Relaxed structures: Fm-3m Ag(100) on Pa-3 PdAs2(100)

9 cells of Ag(100) on 2 of PdAs2(100), with [01-1] along [011]; the film is strained by −1.9% and −1.9% in the plane and +2.6% along its normal. The learned potential PET-MAD placed the film on the substrate, for up to three pairs of terminations. DFT then relaxed up to 6 Å on each side of the interface, with the rest of the substrate held and the rest of the film rigid, and the same atoms of each slab alone.

The interface (Ag54As32Pd16), relaxed in r2SCAN+rVV10:
102
Lattice="6.01 6.01 0 -6.01 6.01 0 0 0 35.84" pbc="T T F"
As -0.776 0.868 6.517
As -2.233 3.872 6.516
As 3.777 3.872 6.516
As -0.776 6.878 6.517
Pd -0.045 3.07 7.268
Pd -2.961 6.071 7.27
Pd 3.049 6.071 7.27
Pd -0.045 9.08 7.268
As 2.318 2.389 7.743
As -5.325 5.396 7.743
As 0.685 5.396 7.743
As 2.318 8.399 7.743
As -0.708 2.295 9.5
As -2.297 5.301 9.503
As 3.713 5.301 9.503
As -0.708 8.305 9.5
Pd 2.995 2.997 10.171
Pd -6 6.003 10.174
Pd 0.01 6.003 10.174
Pd 2.995 9.007 10.171
As 0.71 3.709 10.854
As -3.713 6.715 10.855
As 2.297 6.715 10.855
As 0.71 9.719 10.854
As -2.32 3.686 12.485
As -0.682 6.688 12.49
As 5.319 6.69 12.482
As -2.316 9.692 12.483
Pd -0.019 2.98 13.154
Pd -2.987 5.984 13.154
Pd 3.014 5.982 13.153
Pd -0.01 8.986 13.154
As -3.717 8.269 13.827
As 2.297 8.279 13.844
As 0.71 11.278 13.825
As 0.707 5.27 13.853
As -0.717 2.337 15.521
As -2.293 5.34 15.542
As 3.716 5.337 15.503
As -0.712 8.344 15.525
Pd -0.016 0.053 16.081
Pd -3.013 3.074 16.125
Pd 3.009 3.056 16.093
Pd 0.002 6.075 16.139
As 0.772 3.82 16.712
As 2.286 6.842 16.732
As -3.77 6.818 16.77
As 0.686 9.834 16.836
Ag -1.718 10.143 18.595
Ag 4.143 7.738 18.652
Ag -1.974 6.171 18.757
Ag 0.15 7.98 18.839
Ag 2.131 2.344 18.909
Ag -3.63 3.894 18.901
Ag -5.667 6.031 18.868
Ag -0.23 4.007 19.007
Ag 2.02 5.792 19.03
Ag 0.063 1.969 20.937
Ag 4.171 5.911 20.898
Ag -1.877 8.147 20.906
Ag 0.232 10.011 20.905
Ag -0.009 6.044 20.979
Ag -3.819 6.084 20.959
Ag 2.157 7.915 20.961
Ag -1.959 3.976 21.072
Ag 2.043 4.013 21.082
Ag -5.884 5.99 23.042
Ag -1.899 1.946 23.081
Ag -3.903 3.991 23.088
Ag 0.059 3.999 23.095
Ag -1.911 6.043 23.096
Ag 2.091 5.999 23.079
Ag -3.908 8.022 23.076
Ag 0.105 8.025 23.056
Ag -1.873 10.025 23.076
Ag 0.1 1.998 25.17
Ag -1.903 4.001 25.17
Ag 2.103 4.001 25.17
Ag -3.907 6.005 25.17
Ag 0.1 6.005 25.17
Ag 4.107 6.005 25.17
Ag -1.903 8.008 25.17
Ag 2.103 8.008 25.17
Ag 0.1 10.011 25.17
Ag -1.907 1.995 27.27
Ag -3.911 3.998 27.27
Ag 0.096 3.998 27.27
Ag -5.914 6.001 27.27
Ag -1.908 6.001 27.27
Ag 2.099 6.001 27.27
Ag -3.911 8.005 27.27
Ag 0.096 8.005 27.27
Ag -1.908 10.008 27.27
Ag 0.095 1.996 29.334
Ag -1.908 3.999 29.334
Ag 2.099 3.999 29.334
Ag -3.911 6.002 29.334
Ag 0.095 6.002 29.334
Ag 4.102 6.002 29.334
Ag -1.908 8.006 29.334
Ag 2.099 8.006 29.334
Ag 0.095 10.009 29.334

The strained slab of Fm-3m Ag(100) alone (Ag54), relaxed in r2SCAN+rVV10:
54
Lattice="6.01 6.01 0 -6.01 6.01 0 0 0 24" pbc="T T F"
Ag -1.909 1.991 6.835
Ag -3.913 3.994 6.835
Ag 0.094 3.994 6.835
Ag -5.916 5.998 6.835
Ag -1.909 5.998 6.835
Ag 2.097 5.998 6.835
Ag -3.913 8.001 6.835
Ag 0.094 8.001 6.835
Ag -1.909 10.005 6.835
Ag 0.095 1.991 8.868
Ag -1.909 3.994 8.868
Ag 2.098 3.994 8.868
Ag -3.912 5.998 8.868
Ag 0.095 5.998 8.868
Ag 4.101 5.998 8.868
Ag -1.909 8.001 8.868
Ag 2.098 8.001 8.868
Ag 0.095 10.004 8.868
Ag -1.908 1.991 10.944
Ag -3.911 3.994 10.944
Ag 0.095 3.994 10.944
Ag -5.915 5.998 10.944
Ag -1.908 5.998 10.944
Ag 2.099 5.998 10.944
Ag -3.911 8.001 10.944
Ag 0.095 8.001 10.944
Ag -1.908 10.005 10.944
Ag 0.096 1.991 13.046
Ag -1.907 3.995 13.046
Ag 2.1 3.995 13.046
Ag -3.91 5.998 13.046
Ag 0.096 5.998 13.046
Ag 4.103 5.998 13.046
Ag -1.907 8.002 13.046
Ag 2.1 8.002 13.046
Ag 0.096 10.005 13.046
Ag -1.911 1.988 15.147
Ag -3.914 3.991 15.147
Ag 0.092 3.991 15.147
Ag -5.918 5.995 15.147
Ag -1.911 5.995 15.147
Ag 2.096 5.995 15.147
Ag -3.914 7.998 15.147
Ag 0.092 7.998 15.147
Ag -1.911 10.002 15.147
Ag 0.092 1.989 17.21
Ag -1.911 3.993 17.21
Ag 2.095 3.992 17.21
Ag -3.915 5.996 17.21
Ag 0.092 5.996 17.21
Ag 4.098 5.996 17.21
Ag -1.911 7.999 17.21
Ag 2.095 7.999 17.21
Ag 0.092 10.002 17.21
